Relaxed structures from a DFT study of these cases:
- Rh (Fm-3m)
- pseudomorphic Rh on Cu(100)

They can include metastable forms and reference structures, such as a clean host or a free molecule. Learned potentials proposed many of the starting structures, and made any amorphous part.

Whole layers (Cu9Rh, net moment 0.9 μB), relaxed in r2SCAN+rVV10 with the first 2 atoms held:
10
Lattice="2.5177 0 0 0 2.5177 0 0 0 36.2" pbc="T T F"
Cu 0 0 2
Cu 1.259 1.259 3.78
Cu 0 0 5.568
Cu 1.259 1.259 7.354
Cu 0 0 9.136
Cu 1.259 1.259 10.919
Cu 0 0 12.7
Cu 1.259 1.259 14.478
Cu 0 0 16.268
Rh 1.259 1.259 18.205

Whole layers (Cu9Rh), relaxed in PBEsol with the first 2 atoms held:
10
Lattice="2.52 0 0 0 2.52 0 0 0 36.2326" pbc="T T F"
Cu 0 0 2.002
Cu 1.26 1.26 3.784
Cu 0 0 5.57
Cu 1.26 1.26 7.356
Cu 0 0 9.139
Cu 1.26 1.26 10.922
Cu 0 0 12.704
Cu 1.26 1.26 14.483
Cu 0 0 16.273
Rh 1.26 1.26 18.189

Whole layers (Cu9Rh, net moment 0.5 μB), relaxed in rev-vdW-DF2 with the first 2 atoms held:
10
Lattice="2.5511 0 0 0 2.5511 0 0 0 36.68" pbc="T T F"
Cu 0 0 2.026
Cu 1.276 1.276 3.83
Cu 0 0 5.64
Cu 1.276 1.276 7.448
Cu 0 0 9.253
Cu 1.276 1.276 11.058
Cu 0 0 12.863
Cu 1.276 1.276 14.664
Cu 0 0 16.475
Rh 1.276 1.276 18.411

Whole layers (Cu9Rh, net moment 0.7 μB), relaxed in RPBE with the first 2 atoms held:
10
Lattice="2.5973 0 0 0 2.5973 0 0 0 37.3439" pbc="T T F"
Cu 0 0 2.063
Cu 1.299 1.299 3.9
Cu 0 0 5.742
Cu 1.299 1.299 7.583
Cu 0 0 9.421
Cu 1.299 1.299 11.258
Cu 0 0 13.095
Cu 1.299 1.299 14.928
Cu 0 0 16.772
Rh 1.299 1.299 18.723

Whole layers (Cu9Rh2), relaxed in r2SCAN+rVV10 with the first 2 atoms held:
11
Lattice="2.5177 0 0 0 2.5177 0 0 0 36.2" pbc="T T F"
Cu 0 0 2
Cu 1.259 1.259 3.78
Cu 0 0 5.568
Cu 1.259 1.259 7.353
Cu 0 0 9.136
Cu 1.259 1.259 10.918
Cu 0 0 12.698
Cu 1.259 1.259 14.475
Cu 0 0 16.252
Rh 1.259 1.259 18.206
Rh 0 0 20.152

Whole layers (Cu9Rh2), relaxed in PBEsol with the first 2 atoms held:
11
Lattice="2.52 0 0 0 2.52 0 0 0 36.2326" pbc="T T F"
Cu 0 0 2.002
Cu 1.26 1.26 3.784
Cu 0 0 5.571
Cu 1.26 1.26 7.356
Cu 0 0 9.14
Cu 1.26 1.26 10.924
Cu 0 0 12.705
Cu 1.26 1.26 14.484
Cu 0 0 16.263
Rh 1.26 1.26 18.212
Rh 0 0 20.135

Whole layers (Cu9Rh2), relaxed in rev-vdW-DF2 with the first 2 atoms held:
11
Lattice="2.5511 0 0 0 2.5511 0 0 0 36.68" pbc="T T F"
Cu 0 0 2.026
Cu 1.276 1.276 3.83
Cu 0 0 5.64
Cu 1.276 1.276 7.447
Cu 0 0 9.252
Cu 1.276 1.276 11.058
Cu 0 0 12.861
Cu 1.276 1.276 14.661
Cu 0 0 16.46
Rh 1.276 1.276 18.422
Rh 0 0 20.354

Whole layers (Cu9Rh2), relaxed in RPBE with the first 2 atoms held:
11
Lattice="2.5973 0 0 0 2.5973 0 0 0 37.3439" pbc="T T F"
Cu 0 0 2.063
Cu 1.299 1.299 3.9
Cu 0 0 5.742
Cu 1.299 1.299 7.583
Cu 0 0 9.421
Cu 1.299 1.299 11.26
Cu 0 0 13.095
Cu 1.299 1.299 14.928
Cu 0 0 16.761
Rh 1.299 1.299 18.743
Rh 0 0 20.666

Whole layers (Cu9Rh3), relaxed in r2SCAN+rVV10 with the first 2 atoms held:
12
Lattice="2.5177 0 0 0 2.5177 0 0 0 36.2" pbc="T T F"
Cu 0 0 2
Cu 1.259 1.259 3.78
Cu 0 0 5.567
Cu 1.259 1.259 7.351
Cu 0 0 9.133
Cu 1.259 1.259 10.914
Cu 0 0 12.694
Cu 1.259 1.259 14.469
Cu 0.001 0.001 16.245
Rh 1.259 1.259 18.191
Rh 0 0 20.169
Rh 1.259 1.259 22.144

Whole layers (Cu9Rh3), relaxed in PBEsol with the first 2 atoms held:
12
Lattice="2.52 0 0 0 2.52 0 0 0 36.2326" pbc="T T F"
Cu 0 0 2.002
Cu 1.26 1.26 3.784
Cu 2.517 2.517 5.571
Cu 1.254 1.254 7.357
Cu 2.511 2.511 9.141
Cu 1.249 1.249 10.925
Cu 2.506 2.506 12.708
Cu 1.244 1.244 14.487
Cu 2.503 2.503 16.268
Rh 1.242 1.242 18.21
Rh 2.502 2.502 20.175
Rh 1.242 1.242 22.13

Whole layers (Cu9Rh3), relaxed in rev-vdW-DF2 with the first 2 atoms held:
12
Lattice="2.5511 0 0 0 2.5511 0 0 0 36.68" pbc="T T F"
Cu 0 0 2.026
Cu 1.276 1.276 3.83
Cu 0 0 5.64
Cu 1.276 1.276 7.448
Cu 0 0 9.255
Cu 1.276 1.276 11.061
Cu 0 0 12.866
Cu 1.276 1.276 14.666
Cu 0 0 16.467
Rh 1.276 1.276 18.422
Rh 0 0 20.394
Rh 1.276 1.276 22.361

Whole layers (Cu9Rh3), relaxed in RPBE with the first 2 atoms held:
12
Lattice="2.5973 0 0 0 2.5973 0 0 0 37.3439" pbc="T T F"
Cu 0 0 2.063
Cu 1.299 1.299 3.9
Cu 0 0 5.74
Cu 1.299 1.299 7.579
Cu 0.001 0.001 9.417
Cu 1.3 1.3 11.254
Cu 0.001 0.001 13.09
Cu 1.3 1.3 14.922
Cu 0.002 0.002 16.756
Rh 1.301 1.301 18.73
Rh 0.002 0.002 20.703
Rh 1.301 1.301 22.669

Whole layers (Cu9Rh, net moment 0.5 μB), relaxed in r2SCAN+rVV10 with the first 2 atoms held:
10
Lattice="2.5177 0 0 0 2.5177 0 0 0 36.2" pbc="T T F"
Cu 0 0 2
Cu 1.259 1.259 3.78
Cu 0 0 5.568
Cu 1.259 1.259 7.352
Cu 0 0 9.132
Cu 1.259 1.259 10.913
Cu 0 0 12.691
Cu 1.259 1.259 14.475
Rh 0 0 16.425
Cu 1.259 1.259 18.326

Whole layers (Cu9Rh), relaxed in PBEsol with the first 2 atoms held:
10
Lattice="2.52 0 0 0 2.52 0 0 0 36.2326" pbc="T T F"
Cu 0 0 2.002
Cu 1.26 1.26 3.784
Cu 0 0 5.571
Cu 1.26 1.26 7.357
Cu 0 0 9.139
Cu 1.26 1.26 10.922
Cu 0 0 12.702
Cu 1.26 1.26 14.489
Rh 0 0 16.424
Cu 1.26 1.26 18.307

Whole layers (Cu9Rh), relaxed in rev-vdW-DF2 with the first 2 atoms held:
10
Lattice="2.5511 0 0 0 2.5511 0 0 0 36.68" pbc="T T F"
Cu 0 0 2.026
Cu 1.276 1.276 3.83
Cu 0 0 5.64
Cu 1.276 1.276 7.448
Cu 0 0 9.252
Cu 1.276 1.276 11.056
Cu 0 0 12.857
Cu 1.276 1.276 14.664
Rh 0 0 16.613
Cu 1.276 1.276 18.518

Whole layers (Cu9Rh, net moment 0.2 μB), relaxed in RPBE with the first 2 atoms held:
10
Lattice="2.5973 0 0 0 2.5973 0 0 0 37.3439" pbc="T T F"
Cu 0 0 2.063
Cu 1.299 1.299 3.9
Cu 0 0 5.741
Cu 1.299 1.299 7.583
Cu 0 0 9.418
Cu 1.299 1.299 11.255
Cu 0 0 13.088
Cu 1.298 1.298 14.927
Rh 0 0 16.894
Cu 1.298 1.298 18.806
